Relaxed surfaces of Cu9AlAs2Li4Cl2 (P4mm)

Miller indices refer to the conventional cell with roughly a = 3.8 Å, c = 18.0 Å. A slab's termination, or an adsorbate's site, needn't be the most stable one. Unless it was free, the lattice is the bulk crystal's, which may come from another functional.

A (001) slab (1 Al, 2 As, 2 Cl, 9 Cu and 4 Li atoms), relaxed in r2SCAN with the first 10 atoms held:
18
Lattice="3.7525 0 0 0 3.7525 0 0 0 29.8672" pbc="T T F"
Cu 1.876 0 11.534
Cu 0 1.876 11.534
Cu 0 0 13.229
Cu 1.876 1.876 13.193
Cu 1.876 0 14.861
Cu 0 1.876 14.861
Cu 0 0 16.613
Al 1.876 1.876 16.561
Cu 1.876 0 18.332
Cu 0 1.876 18.332
Cl 0 0 7.022
Li 1.876 1.876 7.272
Li 0 0 9.412
As 1.876 1.876 10.014
As 0 0 19.857
Li 1.876 1.876 20.449
Li 0 0 22.593
Cl 1.876 1.876 22.84

A (001) slab (1 Al, 2 As, 2 Cl, 9 Cu and 4 Li atoms), relaxed in r2SCAN with the first 8 atoms held:
18
Lattice="3.7525 0 0 0 3.7525 0 0 0 30.0013" pbc="T T F"
Cu 1.876 0 12.461
Cu 0 1.876 12.461
Cu 0 0 14.214
Al 1.876 1.876 14.161
Cu 1.876 0 15.933
Cu 0 1.876 15.933
As 0 0 17.463
Li 1.876 1.876 18.004
Li 0 0 7.132
As 1.876 1.876 7.577
Cu 1.876 0 9.13
Cu 0 1.876 9.13
Cu 0 0 10.83
Cu 1.876 1.876 10.794
Li 0 0 20.41
Cl 1.876 1.876 20.394
Li 1.876 1.876 22.781
Cl 0 0 22.93
